Relaxed surfaces of Ca3Mg4In4 (Immm)

Miller indices refer to the conventional cell with roughly a = 4.7 Å, b = 8.1 Å, c = 15.9 Å. A slab's termination, or an adsorbate's site, needn't be the most stable one. Unless it was free, the lattice is the bulk crystal's, which may come from another functional.

A (100) slab (12 Ca, 16 In and 16 Mg atoms), relaxed in RPBE:
44
Lattice="8.2235 0 0 0 16.0445 0 0 0 22.1847" pbc="T T F"
In 0 3.337 7.206
In 0 12.707 7.206
Mg 2.385 5.211 7.548
Mg 5.838 5.211 7.548
Mg 2.385 10.834 7.548
Mg 5.838 10.834 7.548
Ca 4.112 2.042 7.675
Ca 4.112 14.003 7.675
In 1.526 8.022 7.824
In 6.697 8.022 7.824
Ca 0 0 7.85
Mg 1.545 2.797 9.845
Mg 6.678 2.797 9.845
In 4.112 4.51 9.845
In 4.112 11.534 9.845
Mg 1.545 13.248 9.845
Mg 6.678 13.248 9.845
In 2.583 0 9.887
In 5.64 0 9.887
Ca 0 6.007 9.997
Ca 4.112 8.022 10.009
Ca 0 10.037 9.997
Ca 0 0 12.176
Ca 4.112 2.015 12.187
Ca 4.112 14.029 12.187
In 0 3.512 12.34
Mg 2.566 5.226 12.34
Mg 5.657 5.226 12.34
In 1.528 8.022 12.298
In 6.695 8.022 12.298
Mg 2.566 10.819 12.34
Mg 5.657 10.819 12.34
In 0 12.532 12.34
Ca 4.112 8.022 14.335
In 2.585 0 14.361
In 5.638 0 14.361
Ca 0 5.981 14.51
Ca 0 10.064 14.51
Mg 1.726 2.811 14.636
Mg 6.497 2.811 14.636
Mg 1.726 13.233 14.636
Mg 6.497 13.233 14.636
In 4.112 4.685 14.979
In 4.112 11.359 14.979

A (100) slab with Cl added as an adsorbate (12 Ca, 1 Cl, 16 In and 16 Mg atoms), relaxed in RPBE with the first 22 atoms held:
45
Lattice="8.2235 0 0 0 16.0445 0 0 0 22.1847" pbc="T T F"
In 0 3.337 5.956
In 0 12.707 5.956
Mg 2.385 5.211 6.298
Mg 5.838 5.211 6.298
Mg 2.385 10.834 6.298
Mg 5.838 10.834 6.298
Ca 4.112 2.042 6.425
Ca 4.112 14.003 6.425
Ca 0 0 6.6
In 1.526 8.022 6.574
In 6.697 8.022 6.574
In 2.583 0 8.637
In 5.64 0 8.637
Mg 1.545 2.797 8.595
Mg 6.678 2.797 8.595
In 4.112 4.51 8.595
In 4.112 11.534 8.595
Mg 1.545 13.248 8.595
Mg 6.678 13.248 8.595
Ca 0 6.007 8.747
Ca 0 10.037 8.747
Ca 4.112 8.022 8.759
Ca 0 0 10.948
Ca 4.112 2.01 10.945
Ca 4.112 14.034 10.945
In 1.523 8.022 10.954
In 6.7 8.022 10.954
In 0 3.542 11.11
Mg 2.567 5.235 11.106
Mg 5.657 5.235 11.106
Mg 2.567 10.81 11.106
Mg 5.657 10.81 11.106
In 0 12.503 11.11
Ca 4.112 8.022 13.043
In 2.606 0 13.125
In 5.618 0 13.125
Mg 1.73 2.802 13.385
Mg 6.494 2.802 13.385
Ca 0 6.067 13.39
Ca 0 9.977 13.39
Mg 1.73 13.242 13.385
Mg 6.494 13.242 13.385
In 4.112 4.67 13.71
In 4.112 11.375 13.71
Cl 0 8.022 15.223

A (100) slab with OH added as an adsorbate (12 Ca, 1 H, 16 In, 16 Mg and 1 O atoms), relaxed in RPBE with the first 22 atoms held:
46
Lattice="8.2235 0 0 0 16.0445 0 0 0 22.1847" pbc="T T F"
In 0 3.337 5.956
In 0 12.707 5.956
Mg 2.385 5.211 6.298
Mg 5.838 5.211 6.298
Mg 2.385 10.834 6.298
Mg 5.838 10.834 6.298
Ca 4.112 2.042 6.425
Ca 4.112 14.003 6.425
Ca 0 0 6.6
In 1.526 8.022 6.574
In 6.697 8.022 6.574
In 2.583 0 8.637
In 5.64 0 8.637
Mg 1.545 2.797 8.595
Mg 6.678 2.797 8.595
In 4.112 4.51 8.595
In 4.112 11.534 8.595
Mg 1.545 13.248 8.595
Mg 6.678 13.248 8.595
Ca 0 6.007 8.747
Ca 0 10.037 8.747
Ca 4.112 8.022 8.759
Ca 4.111 2.013 10.95
In 1.529 8.022 10.9
In 6.694 8.022 10.911
Ca 4.111 14.032 10.95
Ca -0.001 0 10.962
In 0.001 3.549 11.114
Mg 2.564 5.235 11.111
Mg 5.662 5.234 11.117
Mg 2.564 10.809 11.111
Mg 5.662 10.81 11.117
In 0.001 12.496 11.114
Ca 4.108 8.022 12.993
In 2.596 0 13.139
In 5.625 0 13.14
Mg 1.726 2.823 13.396
Mg 6.497 2.824 13.395
Ca 0.011 6.17 13.408
Ca 0.011 9.875 13.408
Mg 1.726 13.222 13.396
Mg 6.497 13.221 13.395
In 4.109 4.698 13.729
In 4.109 11.347 13.729
O 0.029 8.022 14.67
H 0.037 8.022 15.639

A (100) slab with OH added as an adsorbate (12 Ca, 1 H, 16 In, 16 Mg and 1 O atoms), relaxed in RPBE with the first 22 atoms held:
46
Lattice="8.2235 0 0 0 16.0445 0 0 0 22.1847" pbc="T T F"
In 0 3.337 5.956
In 0 12.707 5.956
Mg 2.385 5.211 6.298
Mg 5.838 5.211 6.298
Mg 2.385 10.834 6.298
Mg 5.838 10.834 6.298
Ca 4.112 2.042 6.425
Ca 4.112 14.003 6.425
Ca 0 0 6.6
In 1.526 8.022 6.574
In 6.697 8.022 6.574
In 2.583 0 8.637
In 5.64 0 8.637
Mg 1.545 2.797 8.595
Mg 6.678 2.797 8.595
In 4.112 4.51 8.595
In 4.112 11.534 8.595
Mg 1.545 13.248 8.595
Mg 6.678 13.248 8.595
Ca 0 6.007 8.747
Ca 0 10.037 8.747
Ca 4.112 8.022 8.759
In 1.517 8.022 10.737
Ca 0.015 0 10.968
Ca 4.123 2.013 10.957
Mg 2.579 5.225 11.03
Mg 2.579 10.82 11.03
Ca 4.123 14.031 10.957
In 8.212 3.557 11.107
In 8.212 12.487 11.107
Mg 5.66 5.252 11.18
In 6.654 8.022 11.157
Mg 5.66 10.792 11.18
In 5.673 0 13.147
In 2.651 0 13.166
Ca 3.663 8.022 13.242
Ca 0.317 6.146 13.339
Ca 0.317 9.898 13.339
Mg 1.646 2.76 13.396
Mg 6.465 2.863 13.401
Mg 6.465 13.181 13.401
Mg 1.646 13.284 13.396
In 4.011 4.643 13.708
In 4.011 11.402 13.708
O 1.369 8.022 14.326
H 1.483 8.022 15.294

A (100) slab with OH added as an adsorbate (12 Ca, 1 H, 16 In, 16 Mg and 1 O atoms), relaxed in RPBE with the first 22 atoms held:
46
Lattice="8.2235 0 0 0 16.0445 0 0 0 22.1847" pbc="T T F"
In 0 3.337 5.956
In 0 12.707 5.956
Mg 2.385 5.211 6.298
Mg 5.838 5.211 6.298
Mg 2.385 10.834 6.298
Mg 5.838 10.834 6.298
Ca 4.112 2.042 6.425
Ca 4.112 14.003 6.425
Ca 0 0 6.6
In 1.526 8.022 6.574
In 6.697 8.022 6.574
In 2.583 0 8.637
In 5.64 0 8.637
Mg 1.545 2.797 8.595
Mg 6.678 2.797 8.595
In 4.112 4.51 8.595
In 4.112 11.534 8.595
Mg 1.545 13.248 8.595
Mg 6.678 13.248 8.595
Ca 0 6.007 8.747
Ca 0 10.037 8.747
Ca 4.112 8.022 8.759
Ca 4.112 2.035 11.021
In 8.223 3.464 11.032
Ca 4.112 14.065 10.971
Ca 0.001 16.042 10.98
Mg 2.545 5.204 11.101
Mg 5.678 5.205 11.101
In 1.514 8.001 11.091
In 6.71 8.001 11.09
Mg 2.567 10.815 11.105
Mg 5.655 10.813 11.104
In 8.222 12.53 11.101
Ca 4.112 8.005 13.1
In 2.603 0.037 13.212
In 5.623 0.037 13.211
Ca 8.222 10.056 13.286
Ca 0 5.836 13.367
Mg 1.718 13.255 13.401
Mg 6.504 13.254 13.401
Mg 1.608 2.835 13.497
Mg 6.614 2.837 13.498
In 4.111 4.623 13.683
In 4.111 11.373 13.744
O 0 3.715 14.564
H -0.001 3.671 15.536
